Relaxed surfaces of LiAl2Ni3 (P-3m1)

Miller indices refer to the conventional cell with roughly a = 4.0 Å, c = 4.9 Å. A slab's termination, or an adsorbate's site, needn't be the most stable one. Unless it was free, the lattice is the bulk crystal's, which may come from another functional.

A (01-12) slab (8 Al, 4 Li and 12 Ni atoms), relaxed in r2SCAN:
24
Lattice="4.0084 0 0 0 8.5083 0 0 0 20.1386" pbc="T T F"
Li 2.004 5.692 6.605
Al 2.004 2.816 6.931
Al 2.004 0.042 6.993
Ni 0 1.434 7.197
Ni 0 4.088 7.245
Ni 0 7.28 7.265
Ni 2.004 1.438 9.024
Ni 2.004 4.289 8.999
Al 0 5.692 9.05
Ni 2.004 7.051 9.012
Li 0 0.02 9.158
Al 0 2.806 9.186
Al 2.004 0.027 10.952
Li 2.004 2.813 10.98
Ni 0 1.394 11.115
Ni 0 4.29 11.127
Al 2.004 5.649 11.089
Ni 0 7.051 11.14
Ni 2.004 1.398 12.942
Ni 2.004 4.061 12.873
Ni 2.004 7.253 12.893
Al 0 2.791 13.146
Al 0 0.017 13.208
Li 0 5.649 13.534

A (01-12) slab with H added as an adsorbate (16 Al, 1 H, 8 Li and 24 Ni atoms), relaxed in r2SCAN with the first 24 atoms held:
49
Lattice="8.0168 0 0 0 8.5083 0 0 0 20.1386" pbc="T T F"
Li 2.004 5.692 5.355
Li 6.013 5.692 5.355
Al 2.004 0.042 5.743
Al 6.013 0.042 5.743
Al 2.004 2.816 5.681
Al 6.013 2.816 5.681
Ni 0 1.434 5.947
Ni 4.008 1.434 5.947
Ni 0 4.088 5.995
Ni 4.008 4.088 5.995
Ni 0 7.28 6.016
Ni 4.008 7.28 6.016
Ni 2.004 4.289 7.749
Ni 6.013 4.289 7.749
Ni 2.004 1.438 7.774
Ni 6.013 1.438 7.774
Al 0 5.691 7.8
Al 4.008 5.691 7.8
Ni 2.004 7.051 7.762
Ni 6.013 7.051 7.762
Li 0 0.02 7.908
Li 4.008 0.02 7.908
Al 0 2.806 7.936
Al 4.008 2.806 7.936
Al 2.004 0.004 9.739
Al 6.013 0.031 9.709
Li 6.013 2.812 9.733
Li 2.004 2.841 9.775
Al 2.004 5.645 9.807
Ni 0.004 1.395 9.862
Ni 4.004 1.395 9.862
Ni 4.015 4.294 9.856
Ni 8.01 4.294 9.856
Al 6.013 5.652 9.852
Ni 4.011 7.053 9.87
Ni 8.015 7.053 9.87
Ni 6.013 4.062 11.625
Ni 6.013 7.253 11.644
Ni 2.004 1.396 11.702
Ni 6.013 1.407 11.697
Ni 2.004 4.212 11.726
Ni 2.004 7.127 11.715
Al 0.014 0.003 11.937
Al 3.994 0.003 11.937
Al 0.023 2.816 11.877
Al 3.985 2.816 11.877
Li 4.035 5.658 12.378
Li 7.99 5.658 12.378
H 2.004 5.664 12.563

A (01-12) slab with H added as an adsorbate (16 Al, 1 H, 8 Li and 24 Ni atoms), relaxed in r2SCAN with the first 24 atoms held:
49
Lattice="8.0168 0 0 0 8.5083 0 0 0 20.1386" pbc="T T F"
Li 2.004 5.692 5.355
Li 6.013 5.692 5.355
Al 2.004 0.042 5.743
Al 6.013 0.042 5.743
Al 2.004 2.816 5.681
Al 6.013 2.816 5.681
Ni 0 1.434 5.947
Ni 4.008 1.434 5.947
Ni 0 4.088 5.995
Ni 4.008 4.088 5.995
Ni 0 7.28 6.016
Ni 4.008 7.28 6.016
Ni 2.004 4.289 7.749
Ni 6.013 4.289 7.749
Ni 2.004 1.438 7.774
Ni 6.013 1.438 7.774
Al 0 5.691 7.8
Al 4.008 5.691 7.8
Ni 2.004 7.051 7.762
Ni 6.013 7.051 7.762
Li 0 0.02 7.908
Li 4.008 0.02 7.908
Al 0 2.806 7.936
Al 4.008 2.806 7.936
Al 1.99 0.031 9.714
Al 6.002 0.015 9.692
Li 1.996 2.812 9.726
Li 6.01 2.816 9.733
Ni 0.003 4.29 9.843
Al 6.01 5.65 9.848
Al 2.002 5.651 9.836
Ni 3.997 1.395 9.866
Ni 7.994 1.405 9.879
Ni 4.028 4.282 9.887
Ni 3.995 7.052 9.893
Ni 8.004 7.05 9.894
Ni 1.972 4.063 11.607
Ni 1.953 7.239 11.645
Ni 5.967 7.257 11.648
Ni 1.947 1.424 11.71
Ni 5.962 1.355 11.671
Ni 5.947 4.082 11.68
Al 3.96 2.788 11.886
Al 7.956 2.835 11.879
Al 3.942 0.012 11.956
Al 7.98 0.016 11.965
Li 3.961 5.648 12.307
Li 7.94 5.62 12.3
H 6.823 3.992 12.946

A (01-12) slab with N added as an adsorbate (16 Al, 8 Li, 1 N and 24 Ni atoms), relaxed in r2SCAN with the first 24 atoms held:
49
Lattice="8.0168 0 0 0 8.5083 0 0 0 20.1386" pbc="T T F"
Li 2.004 5.692 5.355
Li 6.013 5.692 5.355
Al 2.004 0.042 5.743
Al 6.013 0.042 5.743
Al 2.004 2.816 5.681
Al 6.013 2.816 5.681
Ni 0 1.434 5.947
Ni 4.008 1.434 5.947
Ni 0 4.088 5.995
Ni 4.008 4.088 5.995
Ni 0 7.28 6.016
Ni 4.008 7.28 6.016
Ni 2.004 4.289 7.749
Ni 6.013 4.289 7.749
Ni 2.004 1.438 7.774
Ni 6.013 1.438 7.774
Al 0 5.691 7.8
Al 4.008 5.691 7.8
Ni 2.004 7.051 7.762
Ni 6.013 7.051 7.762
Li 0 0.02 7.908
Li 4.008 0.02 7.908
Al 0 2.806 7.936
Al 4.008 2.806 7.936
Al 2.004 0.037 9.702
Al 6.013 0.017 9.708
Li 2.004 2.811 9.732
Li 6.013 2.817 9.736
Ni 4.016 1.393 9.843
Ni 8.009 1.393 9.843
Al 6.013 5.652 9.849
Ni 4.01 4.262 9.855
Ni 8.015 4.262 9.855
Al 2.004 5.639 9.92
Ni 0.01 7.081 9.867
Ni 3.998 7.081 9.867
Ni 6.013 4.094 11.628
Ni 6.013 7.218 11.643
Ni 2.004 1.393 11.683
Ni 6.013 1.398 11.686
Ni 2.004 3.934 11.733
Ni 2.004 7.362 11.738
Al 4.043 0.037 11.936
Al 7.982 0.037 11.936
Al 4.045 2.767 11.871
Al 7.981 2.767 11.871
N 2.004 5.643 12.018
Li 0.046 5.648 12.33
Li 3.963 5.648 12.33

A (01-12) slab with N added as an adsorbate (16 Al, 8 Li, 1 N and 24 Ni atoms), relaxed in r2SCAN with the first 24 atoms held:
49
Lattice="8.0168 0 0 0 8.5083 0 0 0 20.1386" pbc="T T F"
Li 2.004 5.692 5.355
Li 6.013 5.692 5.355
Al 2.004 0.042 5.743
Al 6.013 0.042 5.743
Al 2.004 2.816 5.681
Al 6.013 2.816 5.681
Ni 0 1.434 5.947
Ni 4.008 1.434 5.947
Ni 0 4.088 5.995
Ni 4.008 4.088 5.995
Ni 0 7.28 6.016
Ni 4.008 7.28 6.016
Ni 2.004 4.289 7.749
Ni 6.013 4.289 7.749
Ni 2.004 1.438 7.774
Ni 6.013 1.438 7.774
Al 0 5.691 7.8
Al 4.008 5.691 7.8
Ni 2.004 7.051 7.762
Ni 6.013 7.051 7.762
Li 0 0.02 7.908
Li 4.008 0.02 7.908
Al 0 2.806 7.936
Al 4.008 2.806 7.936
Al 2.004 0.005 9.716
Al 6.013 0.023 9.709
Li 6.013 2.808 9.719
Al 2.004 5.697 9.713
Ni 4.015 1.377 9.893
Ni 8.011 1.377 9.893
Li 2.004 2.826 9.906
Ni 4.011 4.304 9.88
Ni 8.014 4.305 9.88
Al 6.013 5.625 9.856
Ni 4.03 7.048 9.859
Ni 7.995 7.048 9.859
Ni 6.013 3.975 11.63
Ni 2.004 7.107 11.622
Ni 6.012 7.223 11.627
Ni 6.012 1.429 11.716
Ni 2.003 4.577 11.673
Ni 2.004 1.098 11.82
Al 0.104 2.816 11.902
Al 3.905 2.816 11.901
Al 4.041 8.433 11.937
Al 7.983 8.433 11.937
N 2.005 2.877 12.259
Li 4.162 5.672 12.326
Li 7.861 5.673 12.327

A (01-12) slab (16 Al, 8 Li and 24 Ni atoms), relaxed in HSE06+D4 with the first 24 atoms held:
48
Lattice="8.0168 0 0 0 8.5083 0 0 0 20.1386" pbc="T T F"
Li 2.004 5.692 5.355
Li 6.013 5.692 5.355
Al 2.004 0.042 5.743
Al 6.013 0.042 5.743
Al 2.004 2.816 5.681
Al 6.013 2.816 5.681
Ni 0 1.434 5.947
Ni 4.008 1.434 5.947
Ni 0 4.088 5.995
Ni 4.008 4.088 5.995
Ni 0 7.28 6.016
Ni 4.008 7.28 6.016
Ni 2.004 4.289 7.749
Ni 6.013 4.289 7.749
Ni 2.004 1.438 7.774
Ni 6.013 1.438 7.774
Al 0 5.691 7.8
Al 4.008 5.691 7.8
Ni 2.004 7.051 7.762
Ni 6.013 7.051 7.762
Li 0 0.02 7.908
Li 4.008 0.02 7.908
Al 0 2.806 7.936
Al 4.008 2.806 7.936
Al 2.004 0.019 9.67
Al 6.013 0.019 9.67
Li 2.004 2.811 9.711
Li 6.013 2.811 9.711
Ni 0 1.375 9.821
Ni 4.008 1.375 9.821
Ni 0 4.308 9.825
Ni 4.008 4.308 9.825
Al 2.004 5.651 9.816
Al 6.013 5.651 9.816
Ni 0 7.049 9.831
Ni 4.008 7.049 9.831
Ni 2.004 1.387 11.643
Ni 6.013 1.387 11.643
Ni 2.004 4.068 11.584
Ni 6.013 4.068 11.584
Ni 2.004 7.255 11.597
Ni 6.013 7.255 11.597
Al 0 2.799 11.811
Al 4.008 2.799 11.811
Al 0 8.505 11.909
Al 4.008 8.505 11.909
Li 0 5.66 12.234
Li 4.008 5.66 12.234

A (01-12) slab with N added as an adsorbate (16 Al, 8 Li, 1 N and 24 Ni atoms), relaxed in HSE06+D4 with the first 24 atoms held:
49
Lattice="8.0168 0 0 0 8.5083 0 0 0 20.1386" pbc="T T F"
Li 2.004 5.692 5.355
Li 6.013 5.692 5.355
Al 2.004 0.042 5.743
Al 6.013 0.042 5.743
Al 2.004 2.816 5.681
Al 6.013 2.816 5.681
Ni 0 1.434 5.947
Ni 4.008 1.434 5.947
Ni 0 4.088 5.995
Ni 4.008 4.088 5.995
Ni 0 7.28 6.016
Ni 4.008 7.28 6.016
Ni 2.004 4.289 7.749
Ni 6.013 4.289 7.749
Ni 2.004 1.438 7.774
Ni 6.013 1.438 7.774
Al 0 5.691 7.8
Al 4.008 5.691 7.8
Ni 2.004 7.051 7.762
Ni 6.013 7.051 7.762
Li 0 0.02 7.908
Li 4.008 0.02 7.908
Al 0 2.806 7.936
Al 4.008 2.806 7.936
Al 2.004 0.007 9.672
Al 6.013 0.017 9.675
Li 6.013 2.808 9.71
Al 2.004 5.7 9.693
Ni 4.012 4.314 9.83
Ni 8.013 4.314 9.83
Al 6.013 5.628 9.836
Ni 4.03 7.048 9.803
Ni 7.996 7.048 9.803
Ni 4.011 1.364 9.855
Ni 8.014 1.364 9.855
Li 2.004 2.829 9.876
Ni 6.013 3.984 11.592
Ni 2.003 4.589 11.623
Ni 2.004 7.13 11.557
Ni 6.012 7.225 11.582
Ni 2.004 1.089 11.749
Ni 6.012 1.417 11.665
Al 0.116 2.823 11.836
Al 3.893 2.823 11.835
Al 4.04 8.419 11.88
Al 7.984 8.419 11.881
N 2.005 2.873 12.156
Li 4.152 5.683 12.247
Li 7.872 5.683 12.248
